Relaxed point defects in AgLiAl2Zn4O8 (P21)

Each is one defect in a periodic cell, named by the atoms that it adds and removes. Nearby atoms may have rearranged, and its site needn't be the most stable one. Unless it was free, the lattice is the bulk crystal's, which may come from another functional.

O in place of one Ag atom (Ag7Al16Li8O65Zn32, charge -1), loosely relaxed in r2SCAN:
128
Lattice="0.0005 0 10.8721 0.0002 -10.3758 5.4361 13.1023 0 0.0463" pbc="T T T"
O 4.993 -0.608 0.761
O 11.4 -0.323 0.756
O 8.162 -0.835 1.027
O 1.735 -0.911 1.204
Zn 0.048 -0.073 1.591
O 0.417 -3.356 1.825
O 3.269 -3.245 1.761
O 6.622 -3.197 1.783
Zn 3.381 -0.032 1.818
Zn 6.544 -0.015 1.837
O 9.44 -3.267 1.893
Zn 9.76 -0.034 1.877
O 12.614 -0.864 3.43
O 12.702 -5.956 3.625
O 3.712 -5.891 3.615
O 3.723 -0.683 3.596
O 6.517 -5.791 3.714
O 9.856 -5.822 3.735
Zn 0.106 -2.761 3.683
Zn 3.379 -2.575 3.656
Zn 6.575 -2.593 3.676
Zn 9.759 -2.581 3.725
O 6.534 -0.599 3.73
O 9.908 -0.619 3.762
O 11.449 -3.484 4.183
Ag 1.636 -5.249 4.441
Al 5.047 -5.207 4.526
Al 11.35 -5.219 4.472
O 4.979 -3.438 4.48
Al 5.036 -0.027 4.519
Li 8.177 -5.214 4.599
Li 8.195 -0.028 4.61
O 8.132 -8.385 4.729
O 1.716 -8.108 4.686
O 8.156 -3.19 4.734
O 1.735 -2.936 4.709
O 4.995 -5.804 6.187
O 11.403 -5.488 6.219
O 4.992 -0.614 6.189
Li 4.941 -7.83 6.324
Li 4.947 -2.637 6.318
O 11.328 -0.335 6.259
Al 1.779 -7.833 6.436
Al 8.07 -7.802 6.393
O 8.145 -6.029 6.434
Al 8.08 -2.61 6.403
O 8.124 -0.84 6.442
Ag 11.487 -7.81 6.493
Al 1.789 -2.638 6.452
Ag 11.527 -2.633 6.466
O 1.707 -6.098 6.7
O 1.719 -0.95 6.852
Zn 0.008 -0.112 7.077
O 0.402 -8.557 7.25
O 3.267 -8.434 7.175
O 6.609 -8.389 7.21
Zn 3.39 -5.237 7.216
O 3.283 -3.27 7.177
O 6.619 -3.207 7.216
Zn 3.376 -0.039 7.177
O 9.416 -8.465 7.301
Zn 13.099 -5.323 7.29
Zn 6.545 -5.201 7.261
Zn 9.735 -5.216 7.27
O 0.424 -3.406 7.269
O 9.432 -3.266 7.313
Zn 6.53 -0.008 7.264
Zn 9.694 -0.037 7.301
O 3.71 -5.894 9.036
O 12.685 -0.767 9.023
O 3.715 -0.695 9.04
Zn 3.367 -7.873 9.086
Zn 6.553 -7.788 9.098
Zn 9.667 -7.768 9.133
O 12.691 -6.056 9.067
Zn 0.05 -2.672 9.07
Zn 3.391 -2.641 9.055
Zn 6.577 -2.605 9.108
Zn 0.077 -8.07 9.169
O 6.515 -5.789 9.152
O 9.831 -5.8 9.163
Zn 9.75 -2.635 9.155
O 9.835 -0.654 9.18
O 6.518 -0.608 9.157
O 11.311 -8.608 9.644
O 11.447 -3.52 9.608
O 0.225 -10.299 9.823
Ag 1.616 -0.053 9.786
O 4.985 -8.628 9.926
Ag 1.599 -5.301 9.908
Al 11.359 -5.263 9.889
O 4.98 -3.44 9.923
Al 11.337 -0.036 9.877
Al 11.408 -10.335 9.962
Al 5.037 -5.214 9.956
Li 8.171 -5.212 10.044
Al 5.046 -0.03 9.968
O 1.758 -7.99 10.146
O 1.729 -2.968 10.113
Li 8.174 -0.043 10.057
O 8.108 -8.378 10.177
O 8.147 -3.191 10.184
O 4.987 -5.793 11.627
O 11.397 -5.493 11.65
Li 4.939 -7.828 11.753
Al 8.067 -7.795 11.841
Li 4.948 -2.626 11.767
Al 1.793 -7.831 11.88
Ag 11.5 -7.827 11.909
O 8.145 -6.022 11.88
Al 1.797 -2.652 11.855
Al 8.091 -2.606 11.851
Ag 11.496 -2.644 11.864
O 1.71 -6.102 12.242
O 3.279 -8.44 12.633
O 0.413 -8.561 12.702
O 6.605 -8.386 12.654
Zn 13.093 -5.282 12.666
Zn 3.396 -5.213 12.661
Zn 6.544 -5.191 12.697
Zn 9.737 -5.22 12.716
O 9.414 -8.455 12.758
Zn 0.032 -7.879 14.516
Zn 3.39 -7.84 14.513
Zn 6.566 -7.79 14.538
Zn 9.728 -7.796 14.589
O 11.414 -8.672 15.069
O 4.982 -8.632 15.363

O in place of one Ag atom (Ag7Al16Li8O65Zn32, charge -3), loosely relaxed in r2SCAN:
128
Lattice="0.0005 0 10.8721 0.0002 -10.3758 5.4361 13.1023 0 0.0463" pbc="T T T"
O 4.933 -0.603 0.768
O 11.321 -0.308 0.763
O 8.101 -0.854 1.019
O 1.719 -0.921 1.154
O 3.246 -3.281 1.747
O 6.592 -3.211 1.791
Zn 9.735 -0.077 1.847
Zn 6.464 -0.035 1.833
O 0.405 -3.369 1.853
O 9.414 -3.278 1.889
O 3.888 -0.862 3.531
O 12.592 -5.989 3.647
O 3.831 -5.909 3.6
O 12.548 -0.893 3.562
O 6.582 -5.802 3.709
O 9.799 -5.832 3.743
Zn 0.048 -2.681 3.696
Zn 3.362 -2.676 3.658
Zn 6.561 -2.566 3.679
Zn 9.733 -2.589 3.717
O 6.582 -0.58 3.748
O 9.784 -0.619 3.767
O 11.39 -3.503 4.2
Ag 1.645 -5.265 4.334
Al 11.332 -0.059 4.446
Al 5.118 -5.22 4.534
Al 11.288 -5.228 4.499
O 5.01 -3.46 4.5
Al 5.048 -0.064 4.515
O 1.731 -8.081 4.557
Li 8.18 -5.215 4.624
Li 8.174 -0.01 4.629
O 8.133 -8.404 4.747
O 1.714 -2.984 4.703
O 8.134 -3.197 4.752
O 5.051 -5.804 6.187
O 11.362 -5.472 6.241
O 4.99 -0.631 6.196
O 11.371 -0.333 6.207
Al 1.763 -7.783 6.309
Li 4.95 -7.828 6.28
Li 4.935 -2.661 6.321
Ag 11.306 -7.866 6.421
Al 8.047 -7.822 6.417
Al 1.768 -2.682 6.44
Al 8.074 -2.62 6.42
O 8.145 -6.048 6.451
Ag 11.5 -2.653 6.463
O 8.132 -0.849 6.466
O 1.71 -6.037 6.593
O 1.687 -0.975 6.775
O 0.25 -8.387 6.943
O 3.298 -8.34 6.956
Zn 0.003 -0.131 7.146
O 6.577 -8.4 7.208
Zn 3.404 -5.296 7.204
O 3.266 -3.294 7.177
O 6.611 -3.214 7.234
Zn 3.339 -0.068 7.165
Zn 13.093 -5.363 7.265
Zn 9.731 -5.253 7.318
Zn 6.556 -5.216 7.297
O 0.401 -3.418 7.28
O 9.411 -3.295 7.338
Zn 6.52 -0.026 7.281
Zn 9.737 -0.047 7.291
O 9.351 -8.499 7.365
Zn 3.194 -10.268 7.453
Zn 0.395 -10.255 7.625
O 1.724 -9.409 8.901
O 12.667 -6.057 9.026
O 3.751 -5.993 8.972
O 12.666 -0.806 9.035
O 3.693 -0.725 9.022
Zn 0.263 -8.005 9.084
Zn 3.139 -8.002 9.085
Zn 6.508 -7.825 9.102
Zn 0.011 -2.704 9.078
Zn 3.378 -2.666 9.053
Zn 6.546 -2.629 9.13
Zn 9.773 -7.836 9.173
O 9.833 -5.853 9.203
O 6.534 -5.814 9.177
Zn 9.736 -2.648 9.178
O 9.824 -0.678 9.16
O 6.49 -0.638 9.165
O 11.476 -8.703 9.603
O 11.416 -3.538 9.636
O 4.919 -8.671 9.89
Al 5.011 -5.273 9.931
Al 11.371 -5.283 9.895
O 4.952 -3.488 9.922
Al 11.325 -0.064 9.91
Ag 1.594 -0.034 9.864
Al 5.007 -0.049 9.982
Ag 1.663 -5.176 10.115
Li 8.173 -5.25 10.06
O 1.704 -3.009 10.121
Li 8.157 -0.065 10.061
O 8.124 -8.372 10.168
O 8.123 -3.217 10.191
O 1.693 -7.334 10.372
O 4.977 -5.828 11.615
Li 4.895 -7.866 11.707
O 11.396 -5.516 11.66
Ag 11.481 -7.853 11.837
Al 8.063 -7.803 11.831
Li 4.893 -2.59 11.794
O 8.14 -6.032 11.887
Al 1.767 -2.649 11.875
Al 8.06 -2.62 11.854
Ag 11.538 -2.529 11.907
Al 1.757 -7.74 12.042
O 3.262 -8.479 12.612
O 6.598 -8.401 12.633
O 0.374 -8.598 12.697
Zn 13.057 -5.273 12.719
Zn 3.399 -5.232 12.66
Zn 6.525 -5.206 12.689
Zn 9.738 -5.222 12.721
O 9.401 -8.471 12.75
O 1.688 -6.138 12.766
Zn 3.43 -7.826 14.488
Zn 6.585 -7.8 14.524
Zn 13.1 -7.876 14.567
Zn 9.723 -7.807 14.589
O 11.388 -8.723 14.974
O 5.012 -8.656 15.308

O in place of one Ag atom (Ag7Al16Li8O65Zn32, charge -2, atomic moments summing to 0.9 μB), loosely relaxed in r2SCAN:
128
Lattice="0.0005 0 10.8721 0.0002 -10.3758 5.4361 13.1023 0 0.0463" pbc="T T T"
O 4.949 -0.617 0.763
O 11.398 -0.299 0.803
O 8.128 -0.858 1.018
O 1.701 -0.92 1.129
O 3.252 -3.253 1.749
O 6.6 -3.213 1.789
Zn 6.499 -0.034 1.827
O 0.398 -3.348 1.853
O 9.417 -3.287 1.894
Zn 9.75 -0.076 1.851
Zn 0.172 -0.011 1.972
O 3.795 -5.897 3.612
O 12.557 -0.874 3.585
O 3.775 -0.773 3.564
O 12.629 -5.976 3.661
O 6.56 -5.8 3.713
Zn 0.048 -2.67 3.704
Zn 3.36 -2.634 3.657
Zn 6.568 -2.586 3.68
Zn 9.733 -2.602 3.725
O 6.539 -0.596 3.733
O 9.818 -5.838 3.752
O 9.783 -0.63 3.765
O 11.397 -3.503 4.213
Ag 1.649 -5.252 4.361
Al 5.097 -5.21 4.536
Al 11.304 -5.228 4.506
O 4.992 -3.446 4.493
Al 5.025 -0.053 4.51
Al 11.317 -0.06 4.462
O 1.741 -8.063 4.583
Li 8.178 -5.224 4.624
Li 8.154 -0.03 4.623
O 8.135 -8.405 4.748
O 1.715 -2.972 4.703
O 8.135 -3.204 4.753
O 5.029 -5.799 6.19
O 4.984 -0.623 6.188
O 11.372 -0.317 6.221
Al 1.789 -7.789 6.329
Li 4.956 -7.828 6.295
O 11.378 -5.49 6.25
Li 4.937 -2.652 6.323
Al 8.056 -7.824 6.416
Al 1.769 -2.651 6.436
Al 8.074 -2.624 6.42
Ag 11.355 -7.84 6.46
O 8.149 -6.051 6.456
Ag 11.495 -2.642 6.472
O 8.136 -0.854 6.467
O 1.71 -6.057 6.642
O 1.688 -0.936 6.739
O 0.304 -8.442 6.996
O 3.3 -8.378 7.013
O 6.589 -8.406 7.213
Zn 0.002 -5.322 7.223
Zn 3.4 -5.26 7.21
O 3.263 -3.272 7.176
O 6.61 -3.22 7.228
Zn 0.001 -0.115 7.157
Zn 3.349 -0.057 7.171
Zn 3.277 -10.353 7.306
Zn 6.552 -5.22 7.29
Zn 9.73 -5.247 7.316
O 0.407 -3.389 7.282
O 9.416 -3.291 7.34
Zn 9.732 -0.052 7.306
Zn 6.522 -0.029 7.274
O 9.371 -8.501 7.355
O 1.576 -9.428 8.716
O 3.723 -5.965 8.991
O 12.69 -6.034 9.044
O 3.703 -0.723 9.025
Zn 0.165 -7.977 9.122
Zn 3.182 -7.982 9.057
Zn 6.511 -7.825 9.106
Zn 0.027 -2.694 9.094
Zn 3.377 -2.668 9.059
Zn 6.556 -2.636 9.123
O 12.684 -0.79 9.052
Zn 9.745 -7.832 9.174
O 9.843 -5.853 9.201
O 6.522 -5.819 9.172
Zn 9.742 -2.642 9.179
O 9.848 -0.669 9.188
O 6.503 -0.641 9.161
O 11.447 -8.702 9.608
O 11.427 -3.531 9.643
Ag 1.62 -0.024 9.825
O 4.905 -8.659 9.886
Al 5.012 -5.267 9.938
Al 11.369 -5.274 9.906
O 4.958 -3.484 9.919
Al 11.348 -0.056 9.933
Al 5.026 -0.052 9.972
Ag 1.663 -5.256 10.073
Li 8.17 -5.251 10.059
O 1.711 -3.023 10.12
Li 8.165 -0.064 10.059
O 8.115 -8.384 10.174
O 8.132 -3.22 10.189
O 1.716 -7.534 10.327
O 4.976 -5.822 11.62
Li 4.899 -7.857 11.718
O 11.397 -5.519 11.666
Al 8.061 -7.812 11.839
Li 4.915 -2.615 11.778
Ag 11.481 -7.85 11.869
O 8.142 -6.041 11.889
Al 1.766 -2.655 11.863
Al 8.068 -2.627 11.852
Ag 11.5 -2.573 11.912
Al 1.765 -7.747 12.032
O 3.269 -8.465 12.632
O 6.594 -8.403 12.641
O 1.691 -6.09 12.61
O 0.38 -8.576 12.727
Zn 13.052 -5.252 12.732
Zn 3.415 -5.208 12.671
Zn 6.531 -5.209 12.69
Zn 9.735 -5.235 12.73
O 9.403 -8.475 12.76
Zn 0.003 -7.871 14.541
Zn 3.443 -7.827 14.494
Zn 6.583 -7.799 14.531
Zn 9.726 -7.811 14.596
O 11.399 -8.705 15.04
O 5.011 -8.657 15.334

O in place of one Zn atom (Ag8Al16Li8O65Zn31, charge +2), loosely relaxed in r2SCAN:
128
Lattice="0.0005 0 10.8721 0.0002 -10.3758 5.4361 13.1023 0 0.0463" pbc="T T T"
O 4.993 -0.606 0.744
O 11.389 -0.398 0.813
O 8.172 -0.812 1.001
O 1.678 -0.9 1.214
O 3.241 -3.233 1.717
O 0.393 -3.356 1.825
O 9.395 -3.275 1.845
O 6.596 -3.198 1.752
Zn 3.399 -0.097 1.759
Zn 13.048 -0.146 1.813
Zn 6.563 -0.019 1.819
O 3.587 -5.808 3.58
Zn 0.026 -2.72 3.649
Zn 3.377 -2.659 3.606
Zn 6.544 -2.61 3.642
O 12.707 -0.801 3.646
O 3.693 -0.71 3.605
O 12.71 -5.892 3.656
O 6.444 -5.812 3.685
O 9.822 -5.848 3.692
Zn 9.661 -2.59 3.664
O 6.5 -0.62 3.701
O 9.831 -0.631 3.717
O 11.37 -3.433 4.125
Ag 1.623 -0.115 4.343
Al 11.276 -5.158 4.402
Al 5.001 -5.203 4.493
O 4.949 -3.439 4.486
Al 11.326 -0.154 4.525
Al 5.046 -0.032 4.518
Ag 1.742 -5.382 4.642
Li 8.143 -5.234 4.581
Li 8.158 -0.035 4.587
O 8.15 -8.387 4.734
O 8.108 -3.205 4.715
O 1.714 -3.061 4.679
O 1.72 -7.947 4.764
O 4.925 -5.82 6.157
O 11.15 -5.227 6.193
O 4.984 -0.6 6.188
Li 4.981 -7.862 6.338
O 0.574 -5.839 6.334
Li 4.926 -2.596 6.307
O 11.413 -0.635 6.263
Al 8.15 -7.793 6.394
O 8.085 -6.022 6.417
Al 1.735 -2.575 6.4
Al 8.031 -2.588 6.363
O 8.134 -0.825 6.419
Al 1.741 -7.944 6.532
Ag 11.434 -2.987 6.569
O 1.743 -0.818 6.596
Ag 11.778 -7.201 6.679
O 3.248 -8.482 7.229
O 6.709 -8.409 7.23
O 9.636 -8.327 7.24
O 1.716 -6.199 7.169
Zn 6.51 -5.202 7.235
Zn 3.508 -5.103 7.239
O 3.198 -3.21 7.184
O 6.588 -3.209 7.191
O 0.295 -3.086 7.224
Zn 0.002 -0.128 7.21
Zn 9.753 -10.337 7.274
O 0.297 -8.579 7.312
O 9.399 -3.207 7.305
Zn 9.74 -0.08 7.278
Zn 6.548 -0.001 7.254
Zn 9.556 -5.203 7.375
O 3.666 -0.658 9.046
Zn 3.404 -7.867 9.114
Zn 6.593 -7.798 9.106
O 3.636 -5.846 9.066
O 6.458 -5.8 9.122
Zn 0.001 -2.656 9.093
Zn 3.341 -2.612 9.091
Zn 6.55 -2.595 9.081
O 12.735 -0.681 9.123
O 6.497 -0.605 9.137
Zn 9.764 -7.844 9.173
O 9.834 -5.85 9.196
Zn 9.715 -2.56 9.186
O 9.888 -0.598 9.18
Zn 13.082 -7.962 9.268
O 12.685 -6.06 9.251
Ag 1.537 -5.441 9.533
O 11.392 -3.484 9.618
O 11.396 -8.772 9.799
O 4.989 -8.631 9.921
Al 11.317 -5.216 9.931
O 4.944 -3.427 9.891
Al 5.027 -5.192 9.968
Al 5.042 -0.017 9.953
Li 8.173 -0.022 10.031
O 1.729 -8.185 10.139
Li 8.14 -5.234 10.051
O 8.116 -3.18 10.147
O 1.677 -3.031 10.097
O 8.154 -8.397 10.162
O 4.956 -5.792 11.619
O 11.356 -5.474 11.693
Li 4.941 -2.631 11.738
Li 4.964 -7.814 11.766
Al 8.09 -7.824 11.835
Al 1.75 -2.654 11.831
Al 8.057 -2.585 11.815
Al 1.761 -7.827 11.875
O 8.111 -6.05 11.858
Ag 11.451 -2.693 11.904
Ag 11.492 -7.807 11.986
O 1.657 -6.059 11.978
Zn 3.41 -10.366 12.629
O 3.254 -8.385 12.644
Zn 3.336 -5.204 12.562
O 9.455 -8.493 12.745
O 6.625 -8.395 12.653
Zn 13.076 -5.274 12.671
Zn 6.532 -5.196 12.679
Zn 9.667 -5.225 12.7
O 0.402 -8.542 12.756
Zn 3.409 -7.826 14.52
Zn 6.591 -7.804 14.542
Zn 9.748 -7.826 14.597
Zn 13.088 -7.832 14.612
Ag 1.65 -10.372 15.282
O 11.43 -8.593 15.271
Al 11.353 -10.355 15.405
O 4.97 -8.616 15.368

O in place of one Zn atom (Ag8Al16Li8O65Zn31, charge -2), loosely relaxed in r2SCAN:
128
Lattice="0.0005 0 10.8721 0.0002 -10.3758 5.4361 13.1023 0 0.0463" pbc="T T T"
O 5.007 -0.628 0.721
O 11.403 -0.295 0.77
O 8.144 -0.807 0.977
O 1.705 -0.92 1.292
O 3.27 -3.247 1.721
O 6.596 -3.187 1.747
O 0.408 -3.384 1.816
O 9.388 -3.23 1.84
Zn 3.405 -0.083 1.762
Zn 13.097 -0.099 1.797
Zn 6.542 0 1.807
Zn 9.744 -0.008 1.826
O 12.576 -5.967 3.522
O 3.704 -5.85 3.58
O 9.695 -5.84 3.565
Zn 3.359 -2.7 3.637
Zn 6.571 -2.605 3.644
O 12.681 -0.833 3.594
O 3.736 -0.729 3.591
O 6.516 -5.78 3.681
Zn 0.055 -2.79 3.687
Zn 9.702 -2.59 3.672
O 6.534 -0.611 3.691
O 9.844 -0.624 3.716
O 11.364 -3.502 4.071
Al 11.188 -5.244 4.296
Ag 1.603 -0.099 4.36
Al 5.035 -5.207 4.488
O 4.993 -3.431 4.469
Al 11.357 -0.068 4.461
Al 5.063 -0.031 4.501
Li 8.158 -5.231 4.589
Li 8.188 -0.026 4.584
O 8.134 -8.386 4.714
O 1.712 -8.174 4.685
O 8.134 -3.189 4.723
O 1.727 -2.901 4.672
O 10.987 -5.56 5.99
O 5.052 -5.792 6.147
O 5.02 -0.595 6.173
O 11.43 -0.362 6.203
Li 4.964 -7.805 6.3
Ag 0.077 -5.307 6.268
Li 4.966 -2.605 6.288
Al 1.854 -7.841 6.423
Al 8.088 -7.795 6.38
O 8.094 -6.033 6.42
Ag 11.517 -2.819 6.416
Al 1.814 -2.567 6.398
Al 8.086 -2.604 6.388
O 8.163 -0.834 6.419
Ag 11.609 -7.752 6.462
O 1.78 -0.81 6.642
O 1.976 -6.153 6.673
Zn 3.468 -5.148 7.14
O 3.335 -8.511 7.157
O 6.627 -8.395 7.198
Zn 6.546 -5.181 7.249
O 3.309 -3.182 7.154
O 6.614 -3.18 7.195
Zn 0.025 -0.11 7.189
Zn 9.781 -0.053 7.249
O 0.502 -8.582 7.303
O 9.446 -8.441 7.292
Zn 9.662 -5.233 7.328
O 9.415 -3.255 7.326
O 0.439 -3.132 7.273
O 12.268 -5.961 8.428
Zn 3.432 -7.858 9.018
O 3.825 -5.927 8.954
Zn 3.382 -2.624 9.045
O 3.721 -0.683 9.022
Zn 0.122 -7.984 9.129
Zn 6.602 -7.778 9.082
Zn 9.771 -7.799 9.129
O 6.554 -5.78 9.138
Zn 0.013 -2.692 9.075
Zn 6.566 -2.582 9.077
O 12.703 -0.745 9.066
O 6.521 -0.589 9.13
O 9.763 -5.82 9.22
Zn 9.754 -2.605 9.152
O 9.861 -0.629 9.156
O 11.452 -8.704 9.621
O 11.419 -3.496 9.651
O 13.006 -6.076 9.802
Ag 1.934 -5.133 9.804
O 5.019 -8.636 9.905
Al 5.08 -5.213 9.939
Al 11.335 -5.249 9.869
O 4.979 -3.44 9.89
Ag 1.634 -0.07 9.873
Al 5.051 -0.004 9.941
Al 11.351 -0.004 9.894
Li 8.155 -5.2 10.038
Li 8.183 -0.016 10.013
O 8.155 -8.404 10.142
O 1.835 -8.188 10.136
O 8.124 -3.167 10.146
O 1.718 -2.861 10.12
O 4.962 -5.785 11.599
O 11.294 -5.464 11.649
Li 4.947 -7.803 11.745
Li 4.932 -2.644 11.732
Al 8.077 -7.807 11.801
O 8.068 -6.038 11.809
Al 8.05 -2.575 11.805
Al 1.801 -7.831 11.87
Ag 11.521 -7.783 11.919
Al 1.77 -2.649 11.874
Ag 11.497 -2.635 11.901
O 1.679 -6.092 12.089
Zn 3.436 -10.351 12.639
O 3.294 -8.39 12.644
O 6.618 -8.386 12.631
Zn 13.057 -5.3 12.635
Zn 9.641 -5.187 12.606
Zn 6.574 -10.372 12.677
O 0.43 -8.551 12.712
O 9.426 -8.482 12.704
Zn 3.337 -5.23 12.663
Zn 6.512 -5.194 12.676
Zn 6.568 -7.772 14.521
Zn 9.725 -7.801 14.54
Zn 3.353 -7.745 14.543
Zn 0.055 -7.79 14.551
O 11.413 -8.65 15.046
O 4.978 -8.613 15.34

O in place of one Zn atom (Ag8Al16Li8O65Zn31, charge -4), loosely relaxed in r2SCAN:
128
Lattice="0.0005 0 10.8721 0.0002 -10.3758 5.4361 13.1023 0 0.0463" pbc="T T T"
O 4.997 -0.61 0.764
O 11.399 -0.397 0.838
O 8.144 -0.835 1.029
O 1.717 -0.932 1.329
O 0.445 -3.389 1.845
O 3.304 -3.233 1.755
O 6.599 -3.182 1.794
Zn 3.386 -0.03 1.792
Zn 6.554 -0.006 1.848
O 9.385 -3.267 1.926
Zn 9.758 -0.052 1.914
Zn 13.082 -0.142 1.858
O 3.655 -5.793 3.648
Zn 3.427 -2.615 3.626
O 3.751 -0.666 3.624
O 9.6 -5.858 3.67
O 6.472 -5.775 3.741
Zn 0.035 -2.843 3.702
Zn 6.604 -2.586 3.677
O 12.686 -0.896 3.659
O 6.531 -0.585 3.745
Zn 9.795 -2.766 3.766
O 9.866 -0.746 3.788
O 11.452 -3.721 4.093
Al 11.339 -5.529 4.344
Ag 1.589 -0.07 4.408
Al 5.022 -5.172 4.55
O 5.003 -3.399 4.509
Al 11.356 -0.174 4.56
Li 8.214 -0.035 4.618
Li 8.175 -5.258 4.696
O 1.796 -2.784 4.696
O 8.115 -8.408 4.779
O 1.835 -8.177 4.803
Ag 1.615 -5.111 4.782
O 8.117 -3.187 4.772
O 12.916 -6.185 4.953
O 10.68 -5.67 6.011
O 4.948 -5.759 6.205
O 5.01 -0.542 6.213
Li 4.962 -2.552 6.32
O 11.439 -0.477 6.29
Li 4.93 -7.798 6.368
Al 8.061 -7.827 6.444
Al 8.039 -2.57 6.415
Al 1.806 -7.807 6.529
O 7.915 -6.075 6.501
Ag 11.639 -3.361 6.487
Al 1.846 -2.526 6.456
O 8.139 -0.806 6.455
O 1.783 -0.781 6.709
Ag 11.906 -7.258 6.808
O 1.837 -6.153 6.984
Zn 3.376 -5.129 7.239
O 3.353 -3.144 7.188
O 6.564 -3.145 7.235
O 3.314 -8.469 7.261
O 6.577 -8.411 7.256
Zn 9.477 -5.187 7.33
Zn 6.439 -5.147 7.324
O 0.535 -3.198 7.308
Zn 9.808 -0.073 7.301
Zn 13.099 -0.089 7.301
O 0.478 -8.642 7.38
O 9.379 -8.516 7.365
O 9.335 -3.221 7.355
Zn 6.607 -7.76 9.128
Zn 9.818 -7.82 9.129
Zn 3.38 -7.74 9.101
O 3.724 -5.804 9.12
Zn 0.069 -2.665 9.076
Zn 3.401 -2.599 9.092
Zn 6.587 -2.564 9.128
O 12.708 -0.749 9.142
O 3.731 -0.649 9.063
Zn 0.065 -7.954 9.201
O 6.505 -5.758 9.209
O 9.749 -5.845 9.162
Zn 9.725 -2.576 9.158
O 6.527 -0.569 9.174
O 9.847 -0.627 9.222
O 12.601 -6.156 9.283
Ag 1.432 -5.154 9.317
O 11.419 -3.485 9.276
Al 11.285 -5.169 9.746
O 11.416 -8.8 9.757
Ag 1.599 -0.008 9.915
Al 5.067 -10.345 9.981
O 4.996 -8.576 9.956
Al 5.052 -5.164 10.035
O 4.998 -3.393 9.959
Al 11.343 -0.01 9.973
Li 8.174 -5.221 10.094
O 1.773 -2.908 10.149
Li 8.196 -0.006 10.079
O 8.16 -8.392 10.179
O 1.787 -8.176 10.203
O 8.129 -3.179 10.2
O 11.261 -4.997 11.469
O 4.997 -5.747 11.692
Ag 11.457 -2.665 11.736
Li 4.965 -7.757 11.788
Al 8.104 -7.807 11.847
Ag 11.5 -7.706 11.816
Li 4.957 -2.62 11.776
Al 1.787 -7.798 11.934
O 8.13 -6.04 11.858
Al 1.796 -2.659 11.892
Al 8.083 -2.605 11.871
O 1.692 -6.054 12.086
Zn 13.023 -5.267 12.47
Zn 3.425 -10.295 12.692
Zn 6.578 -10.331 12.724
O 3.323 -8.329 12.677
O 6.616 -8.347 12.672
Zn 9.815 -5.269 12.718
Zn 3.331 -5.222 12.663
Zn 6.599 -5.195 12.739
O 0.495 -8.577 12.822
O 9.407 -8.526 12.762
O 11.899 -6.328 13.589
Zn 3.371 -7.751 14.592
Zn 6.605 -7.759 14.575
Zn 9.749 -7.802 14.596
Zn 13.067 -7.703 14.611
O 11.379 -8.688 15.142
Al 5.06 -10.358 15.425
O 5 -8.592 15.388
